Relaxed structures from a DFT study of Co substituting for Al at the Σ5 (210)[001] symmetric tilt grain boundary in L12 Al3Sc

They can include metastable forms and reference structures, such as a clean host or a free molecule. Learned potentials proposed many of the starting structures, and made any amorphous part.

A periodic cell (Al125CoSc42, net moment 1.5 μB), relaxed in r2SCAN with the first 24 atoms held:
168
Lattice="12.2598 0 0 0 9.1379 0 0 0 26.415" pbc="T T T"
Al 2.043 1.541 0.216
Al 6.13 1.541 0.216
Al 10.217 1.541 0.216
Sc 0 8.482 0.871
Sc 4.087 8.482 0.871
Sc 8.173 8.482 0.871
Al 2.043 4.019 1.262
Al 6.13 4.019 1.262
Al 10.217 4.019 1.262
Al 0 2.273 1.929
Al 4.087 2.273 1.929
Al 8.173 2.273 1.929
Al 0 6.841 24.487
Al 4.087 6.841 24.487
Al 8.173 6.841 24.487
Al 2.043 8.588 25.153
Al 6.13 8.588 25.153
Al 10.217 8.588 25.153
Sc 0 3.913 25.544
Sc 4.087 3.913 25.544
Sc 8.173 3.913 25.544
Al 2.043 6.11 26.199
Al 6.13 6.11 26.199
Al 10.217 6.11 26.199
Al 2.047 6.923 2.259
Al 6.131 6.924 2.26
Al 10.217 6.923 2.26
Al 2.044 0.465 2.863
Al 6.131 0.463 2.871
Al 10.217 0.464 2.863
Sc 0 5.029 2.977
Sc 4.085 5.029 2.983
Sc 8.176 5.028 2.983
Al 0 7.798 3.83
Al 4.087 7.797 3.836
Al 8.173 7.797 3.837
Al 2.04 3.201 3.882
Al 6.128 3.205 3.897
Al 10.217 3.201 3.883
Sc 12.259 1.394 4.748
Sc 4.082 1.39 4.756
Sc 8.176 1.39 4.756
Al 2.039 5.924 4.829
Al 6.13 5.929 4.821
Al 10.221 5.924 4.83
Al 4.076 4.117 5.72
Al 8.181 4.117 5.721
Al 12.258 4.119 5.716
Al 2.041 8.691 5.659
Al 6.129 8.692 5.662
Al 10.217 8.691 5.658
Al 2.036 2.305 6.608
Al 6.129 2.283 6.612
Al 10.223 2.306 6.608
Sc 0 6.873 6.592
Sc 4.081 6.854 6.612
Sc 8.178 6.854 6.613
Al 0 0.467 7.499
Al 4.082 0.455 7.515
Al 8.178 0.456 7.515
Al 6.13 5.024 7.562
Al 1.966 5.075 7.658
Al 10.295 5.075 7.659
Al 1.995 7.758 8.407
Al 6.129 7.784 8.404
Al 10.263 7.758 8.406
Sc 0 3.169 8.463
Sc 4.077 3.188 8.462
Sc 8.181 3.188 8.462
Al 2.042 1.37 9.322
Al 6.13 1.364 9.323
Al 10.217 1.369 9.321
Co 0 5.916 9.372
Al 4.089 5.914 9.379
Al 8.169 5.914 9.379
Sc 12.258 8.698 10.245
Al 1.977 4.127 10.314
Al 6.128 4.108 10.333
Al 10.279 4.127 10.314
Sc 4.062 8.665 10.257
Sc 8.196 8.665 10.258
Al 1.921 6.714 10.852
Al 10.335 6.713 10.851
Al 6.127 6.776 10.942
Al -0.001 2.301 11.277
Al 4.081 2.309 11.266
Al 8.176 2.309 11.267
Al 2.038 0.587 11.941
Al 6.13 0.575 11.93
Al 10.222 0.588 11.941
Sc 4.065 5.234 12.307
Sc 8.193 5.236 12.307
Sc -0.001 5.209 12.353
Al 2.043 3.048 12.983
Al 6.127 3.042 12.985
Al 10.21 3.049 12.984
Al 2.053 7.593 13.343
Al 10.208 7.593 13.341
Al 6.131 7.617 13.397
Sc 0.001 0.672 14.059
Sc 4.085 0.681 14.055
Sc 8.174 0.681 14.056
Al 6.13 5.148 14.442
Al 2.048 5.142 14.456
Al 10.213 5.143 14.456
Al -0.001 6.881 15.098
Al 4.084 6.88 15.107
Al 8.175 6.88 15.106
Al 10.217 2.222 15.45
Al 2.045 2.223 15.45
Al 6.131 2.221 15.45
Al 2.045 8.681 16.035
Al 6.132 8.688 16.05
Al 10.219 8.681 16.035
Sc 0 4.126 16.16
Sc 4.09 4.124 16.163
Sc 8.171 4.124 16.162
Al 0.001 1.354 17.018
Al 4.087 1.353 17.02
Al 8.174 1.353 17.02
Al 2.045 5.947 17.075
Al 6.132 5.949 17.071
Al 10.217 5.947 17.075
Sc 0.001 7.76 17.93
Sc 4.086 7.76 17.934
Sc 8.175 7.76 17.934
Al 2.044 3.221 18.004
Al 6.131 3.221 18.005
Al 10.217 3.221 18.004
Al 2.044 0.459 18.84
Al 6.131 0.46 18.842
Al 10.217 0.459 18.84
Al -0.001 5.035 18.9
Al 4.086 5.034 18.9
Al 8.173 5.034 18.9
Sc 0 2.29 19.797
Sc 4.086 2.291 19.799
Sc 8.174 2.291 19.799
Al 2.043 6.861 19.798
Al 6.13 6.861 19.798
Al 10.217 6.861 19.798
Al 0 8.685 20.696
Al 4.086 8.685 20.696
Al 8.174 8.685 20.696
Al 2.042 4.121 20.757
Al 6.129 4.121 20.756
Al 10.216 4.121 20.756
Al 2.042 1.361 21.593
Al 6.13 1.361 21.594
Al 10.217 1.361 21.593
Sc -0.001 5.959 21.661
Sc 4.086 5.958 21.662
Sc 8.173 5.959 21.661
Al 2.042 7.771 22.526
Al 6.128 7.771 22.525
Al 10.215 7.771 22.526
Al -0.001 3.227 22.579
Al 4.086 3.227 22.58
Al 8.173 3.227 22.58
Sc 0 0.457 23.433
Sc 4.086 0.457 23.433
Sc 8.174 0.457 23.433
Al 2.04 5.029 23.548
Al 6.127 5.03 23.548
Al 10.214 5.029 23.548
Al 2.042 2.356 24.157
Al 6.129 2.356 24.157
Al 10.216 2.356 24.157

A periodic cell (Al125CoSc42, net moment 1 μB), relaxed in r2SCAN with the first 24 atoms held:
168
Lattice="12.2598 0 0 0 9.1379 0 0 0 26.415" pbc="T T T"
Al 2.043 1.541 0.216
Al 6.13 1.541 0.216
Al 10.217 1.541 0.216
Sc 0 8.482 0.871
Sc 4.087 8.482 0.871
Sc 8.173 8.482 0.871
Al 2.043 4.019 1.262
Al 6.13 4.019 1.262
Al 10.217 4.019 1.262
Al 0 2.273 1.929
Al 4.087 2.273 1.929
Al 8.173 2.273 1.929
Al 0 6.841 24.487
Al 4.087 6.841 24.487
Al 8.173 6.841 24.487
Al 2.043 8.588 25.153
Al 6.13 8.588 25.153
Al 10.217 8.588 25.153
Sc 0 3.913 25.544
Sc 4.087 3.913 25.544
Sc 8.173 3.913 25.544
Al 2.043 6.11 26.199
Al 6.13 6.11 26.199
Al 10.217 6.11 26.199
Al 2.045 6.92 2.263
Al 6.13 6.921 2.259
Al 10.22 6.922 2.259
Al 2.043 0.458 2.864
Al 6.129 0.459 2.866
Al 10.218 0.46 2.865
Sc 0.002 5.024 2.985
Sc 4.086 5.024 2.984
Sc 8.174 5.028 2.977
Al 0.001 7.792 3.838
Al 4.085 7.792 3.838
Al 8.173 7.794 3.835
Al 2.042 3.192 3.884
Al 6.127 3.198 3.886
Al 10.216 3.199 3.887
Sc -0.001 1.383 4.753
Sc 4.085 1.383 4.753
Sc 8.172 1.385 4.753
Al 2.043 5.922 4.833
Al 6.125 5.927 4.822
Al 10.221 5.927 4.822
Al 0.009 4.108 5.719
Al 4.074 4.109 5.72
Al 8.171 4.11 5.71
Al 2.042 8.679 5.659
Al 6.125 8.684 5.662
Al 10.22 8.684 5.662
Al 2.042 2.281 6.609
Al 6.128 2.279 6.605
Al 10.216 2.278 6.604
Sc 0.007 6.85 6.623
Sc 4.078 6.85 6.624
Sc 8.173 6.851 6.61
Al 0.017 0.452 7.529
Al 4.067 0.452 7.529
Al 8.173 0.451 7.512
Al 6.127 5.024 7.568
Al 10.219 5.024 7.568
Al 2.043 4.996 7.69
Sc 4.103 3.173 8.439
Sc 12.241 3.173 8.438
Al 2.042 7.787 8.425
Al 6.117 7.783 8.408
Al 10.228 7.784 8.408
Sc 8.172 3.178 8.459
Al 6.117 1.367 9.325
Al 10.229 1.366 9.325
Al 2.043 1.471 9.387
Al 0.026 5.833 9.418
Al 4.06 5.834 9.419
Al 8.171 5.914 9.377
Co 2.042 4.075 10.268
Al 6.137 4.108 10.336
Al 10.205 4.107 10.336
Sc 0.032 8.66 10.288
Sc 4.051 8.661 10.287
Sc 8.172 8.691 10.254
Al 2.042 6.58 10.899
Al 6.123 6.775 10.934
Al 10.218 6.773 10.933
Al 0.042 2.397 11.213
Al 4.041 2.398 11.213
Al 8.171 2.319 11.284
Al 6.11 0.603 11.932
Al 10.235 0.604 11.932
Al 2.043 0.661 11.974
Sc 8.173 5.244 12.337
Sc 4.118 5.286 12.369
Sc 12.226 5.286 12.368
Al 2.04 3.199 12.796
Al 6.097 3.063 12.98
Al 10.24 3.063 12.98
Al 2.044 7.616 13.312
Al 6.132 7.629 13.39
Al 10.215 7.628 13.388
Sc 4.098 0.687 14.054
Sc 8.173 0.696 14.051
Sc 12.247 0.688 14.054
Al 2.044 5.145 14.455
Al 6.143 5.153 14.469
Al 10.204 5.152 14.468
Al 0.004 6.894 15.105
Al 4.081 6.895 15.106
Al 8.172 6.896 15.124
Al 2.043 2.288 15.355
Al 6.133 2.243 15.451
Al 10.214 2.244 15.451
Al 2.045 8.719 16.019
Al 6.132 8.706 16.048
Al 10.218 8.706 16.048
Sc 4.091 4.147 16.168
Sc 8.173 4.141 16.185
Sc 12.255 4.147 16.169
Al 0.019 1.379 17.002
Al 4.067 1.379 17.002
Al 8.174 1.369 17.021
Al 2.044 5.965 17.075
Al 6.131 5.967 17.083
Al 10.217 5.966 17.085
Sc 0.005 7.781 17.927
Sc 4.082 7.781 17.927
Sc 8.174 7.778 17.941
Al 2.043 3.226 17.986
Al 6.128 3.235 18.01
Al 10.219 3.236 18.01
Al 2.043 0.474 18.84
Al 6.126 0.476 18.838
Al 10.221 0.475 18.838
Al 0.003 5.05 18.901
Al 4.082 5.05 18.902
Al 8.173 5.049 18.908
Sc 0.003 2.303 19.794
Sc 4.083 2.303 19.794
Sc 8.173 2.303 19.8
Al 2.043 6.876 19.796
Al 6.125 6.875 19.8
Al 10.219 6.875 19.8
Al 0.001 8.697 20.695
Al 4.085 8.697 20.695
Al 8.173 8.697 20.698
Al 2.042 4.131 20.751
Al 6.127 4.131 20.759
Al 10.217 4.131 20.758
Al 2.043 1.371 21.592
Al 6.127 1.371 21.594
Al 10.218 1.371 21.594
Sc 0.001 5.967 21.662
Sc 4.085 5.968 21.662
Sc 8.172 5.968 21.662
Al 2.042 7.78 22.526
Al 6.127 7.779 22.526
Al 10.215 7.779 22.526
Al 0 3.233 22.578
Al 4.085 3.233 22.579
Al 8.172 3.234 22.58
Sc 0 0.462 23.435
Sc 4.085 0.462 23.435
Sc 8.173 0.462 23.436
Al 2.041 5.034 23.547
Al 6.127 5.035 23.547
Al 10.214 5.034 23.547
Al 2.042 2.36 24.157
Al 6.128 2.361 24.157
Al 10.216 2.361 24.157
